Relaxed structures from a DFT study of a single Ir adatom at an A step (with a square microfacet), with Ti in every second site of its edge, of Ir(111)

They can include metastable forms and reference structures, such as a clean host or a free molecule. Learned potentials proposed many of the starting structures, and made any amorphous part.

A clean slab (Ir78Ti2), relaxed in r2SCAN+rVV10 with the first 40 atoms held:
80
Lattice="10.8442 0 0 0 11.1779 0 0 0 24.3" pbc="T T F"
Ir 0 1.315 2
Ir 2.711 1.315 2
Ir 5.422 1.315 2
Ir 8.133 1.315 2
Ir 1.356 10.192 2.465
Ir 4.067 10.192 2.465
Ir 6.778 10.192 2.465
Ir 9.489 10.192 2.465
Ir 0 7.89 2.93
Ir 2.711 7.89 2.93
Ir 5.422 7.89 2.93
Ir 8.133 7.89 2.93
Ir 1.356 5.589 3.395
Ir 4.067 5.589 3.395
Ir 6.778 5.589 3.395
Ir 9.489 5.589 3.395
Ir 0 3.288 3.86
Ir 2.711 3.288 3.86
Ir 5.422 3.288 3.86
Ir 8.133 3.288 3.86
Ir 1.356 0.986 4.325
Ir 4.067 0.986 4.325
Ir 6.778 0.986 4.325
Ir 9.489 0.986 4.325
Ir 0 9.863 4.79
Ir 2.711 9.863 4.79
Ir 5.422 9.863 4.79
Ir 8.133 9.863 4.79
Ir 1.356 7.562 5.255
Ir 4.067 7.562 5.255
Ir 6.778 7.562 5.255
Ir 9.489 7.562 5.255
Ir 0 5.26 5.719
Ir 2.711 5.26 5.719
Ir 5.422 5.26 5.719
Ir 8.133 5.26 5.719
Ir 1.356 2.959 6.184
Ir 4.067 2.959 6.184
Ir 6.778 2.959 6.184
Ir 9.489 2.959 6.184
Ir 0.004 0.668 6.652
Ir 2.708 0.668 6.652
Ir 5.426 0.668 6.652
Ir 8.13 0.668 6.652
Ir 4.067 9.532 7.056
Ir 9.489 9.532 7.056
Ir 1.356 9.553 7.067
Ir 6.778 9.553 7.067
Ir 0 7.26 7.561
Ir 2.711 7.26 7.561
Ir 5.422 7.26 7.561
Ir 8.133 7.26 7.561
Ir 1.356 4.945 7.987
Ir 6.778 4.945 7.987
Ir 4.067 4.952 8.001
Ir 9.489 4.952 8.001
Ir 2.732 2.622 8.508
Ir 5.401 2.622 8.508
Ir 8.154 2.622 8.508
Ir 10.823 2.622 8.508
Ir 4.067 0.324 9.024
Ir 9.489 0.324 9.024
Ir 1.356 0.331 9.079
Ir 6.778 0.331 9.079
Ir 0.007 9.229 9.356
Ir 2.704 9.229 9.356
Ir 5.429 9.229 9.356
Ir 8.126 9.229 9.356
Ir 1.356 6.947 9.834
Ir 4.067 6.909 9.844
Ir 6.778 6.947 9.834
Ir 9.489 6.909 9.844
Ir 2.714 4.656 10.27
Ir 5.419 4.656 10.27
Ir 8.136 4.656 10.27
Ir 10.841 4.656 10.27
Ti 4.067 2.31 10.715
Ti 9.489 2.31 10.715
Ir 1.356 2.434 10.71
Ir 6.778 2.434 10.71

A clean slab (Ir78Ti2), relaxed in PBEsol with the first 40 atoms held:
80
Lattice="10.834 0 0 0 11.1674 0 0 0 24.2772" pbc="T T F"
Ir 0 1.314 1.998
Ir 2.708 1.314 1.998
Ir 5.417 1.314 1.998
Ir 8.125 1.314 1.998
Ir 1.354 10.182 2.463
Ir 4.063 10.182 2.463
Ir 6.771 10.182 2.463
Ir 9.48 10.182 2.463
Ir 0 7.883 2.927
Ir 2.708 7.883 2.927
Ir 5.417 7.883 2.927
Ir 8.125 7.883 2.927
Ir 1.354 5.584 3.392
Ir 4.063 5.584 3.392
Ir 6.771 5.584 3.392
Ir 9.48 5.584 3.392
Ir 0 3.284 3.856
Ir 2.708 3.284 3.856
Ir 5.417 3.284 3.856
Ir 8.125 3.284 3.856
Ir 1.354 0.985 4.321
Ir 4.063 0.985 4.321
Ir 6.771 0.985 4.321
Ir 9.48 0.985 4.321
Ir 0 9.854 4.785
Ir 2.708 9.854 4.785
Ir 5.417 9.854 4.785
Ir 8.125 9.854 4.785
Ir 1.354 7.554 5.25
Ir 4.063 7.554 5.25
Ir 6.771 7.554 5.25
Ir 9.48 7.554 5.25
Ir 0 5.255 5.714
Ir 2.708 5.255 5.714
Ir 5.417 5.255 5.714
Ir 8.125 5.255 5.714
Ir 1.354 2.956 6.179
Ir 4.063 2.956 6.179
Ir 6.771 2.956 6.179
Ir 9.48 2.956 6.179
Ir 0.004 0.667 6.645
Ir 2.705 0.667 6.645
Ir 5.421 0.667 6.645
Ir 8.122 0.667 6.645
Ir 1.354 9.544 7.064
Ir 4.063 9.523 7.053
Ir 6.771 9.544 7.064
Ir 9.48 9.523 7.053
Ir 0 7.25 7.551
Ir 2.708 7.25 7.551
Ir 5.417 7.25 7.551
Ir 8.125 7.25 7.551
Ir 1.354 4.941 7.98
Ir 4.063 4.945 7.994
Ir 6.771 4.941 7.98
Ir 9.48 4.945 7.994
Ir 2.729 2.618 8.498
Ir 5.397 2.618 8.498
Ir 8.146 2.618 8.498
Ir 10.814 2.618 8.498
Ir 4.063 0.324 9.006
Ir 9.48 0.324 9.006
Ir 1.354 0.331 9.057
Ir 6.771 0.331 9.057
Ir 0.006 9.217 9.347
Ir 2.702 9.217 9.347
Ir 5.423 9.217 9.347
Ir 8.119 9.217 9.347
Ir 1.354 6.942 9.822
Ir 4.063 6.904 9.83
Ir 6.771 6.942 9.822
Ir 9.48 6.904 9.83
Ir 2.712 4.651 10.259
Ir 5.414 4.651 10.259
Ir 8.129 4.651 10.259
Ir 10.831 4.651 10.259
Ti 4.063 2.341 10.708
Ti 9.48 2.341 10.708
Ir 1.354 2.432 10.694
Ir 6.771 2.432 10.694

A clean slab (Ir78Ti2), relaxed in RPBE with the first 40 atoms held:
80
Lattice="10.9924 0 0 0 11.3307 0 0 0 24.6322" pbc="T T F"
Ir 0 1.333 2.027
Ir 2.748 1.333 2.027
Ir 5.496 1.333 2.027
Ir 8.244 1.333 2.027
Ir 1.374 10.331 2.499
Ir 4.122 10.331 2.499
Ir 6.87 10.331 2.499
Ir 9.618 10.331 2.499
Ir 0 7.998 2.97
Ir 2.748 7.998 2.97
Ir 5.496 7.998 2.97
Ir 8.244 7.998 2.97
Ir 1.374 5.665 3.441
Ir 4.122 5.665 3.441
Ir 6.87 5.665 3.441
Ir 9.618 5.665 3.441
Ir 0 3.333 3.913
Ir 2.748 3.333 3.913
Ir 5.496 3.333 3.913
Ir 8.244 3.333 3.913
Ir 1.374 1 4.384
Ir 4.122 1 4.384
Ir 6.87 1 4.384
Ir 9.618 1 4.384
Ir 0 9.998 4.855
Ir 2.748 9.998 4.855
Ir 5.496 9.998 4.855
Ir 8.244 9.998 4.855
Ir 1.374 7.665 5.326
Ir 4.122 7.665 5.326
Ir 6.87 7.665 5.326
Ir 9.618 7.665 5.326
Ir 0 5.332 5.798
Ir 2.748 5.332 5.798
Ir 5.496 5.332 5.798
Ir 8.244 5.332 5.798
Ir 1.374 2.999 6.269
Ir 4.122 2.999 6.269
Ir 6.87 2.999 6.269
Ir 9.618 2.999 6.269
Ir 0.004 0.678 6.739
Ir 2.745 0.678 6.739
Ir 5.5 0.678 6.739
Ir 8.241 0.678 6.739
Ir 4.122 9.662 7.149
Ir 9.618 9.662 7.149
Ir 1.374 9.685 7.161
Ir 6.87 9.685 7.161
Ir 0 7.357 7.659
Ir 2.748 7.357 7.659
Ir 5.496 7.357 7.659
Ir 8.244 7.357 7.659
Ir 1.374 5.013 8.093
Ir 4.122 5.017 8.107
Ir 6.87 5.013 8.093
Ir 9.618 5.017 8.107
Ir 2.769 2.654 8.625
Ir 5.475 2.654 8.625
Ir 8.266 2.654 8.625
Ir 10.971 2.654 8.625
Ir 4.122 0.327 9.143
Ir 9.618 0.327 9.143
Ir 1.374 0.334 9.198
Ir 6.87 0.334 9.198
Ir 0.007 9.355 9.479
Ir 2.741 9.355 9.479
Ir 5.503 9.355 9.479
Ir 8.237 9.355 9.479
Ir 1.374 7.048 9.964
Ir 4.122 7.003 9.973
Ir 6.87 7.048 9.964
Ir 9.618 7.003 9.973
Ir 2.751 4.723 10.408
Ir 5.494 4.723 10.408
Ir 8.247 4.723 10.408
Ir 10.99 4.723 10.408
Ti 4.122 2.372 10.853
Ti 9.618 2.372 10.853
Ir 1.374 2.472 10.857
Ir 6.87 2.472 10.857
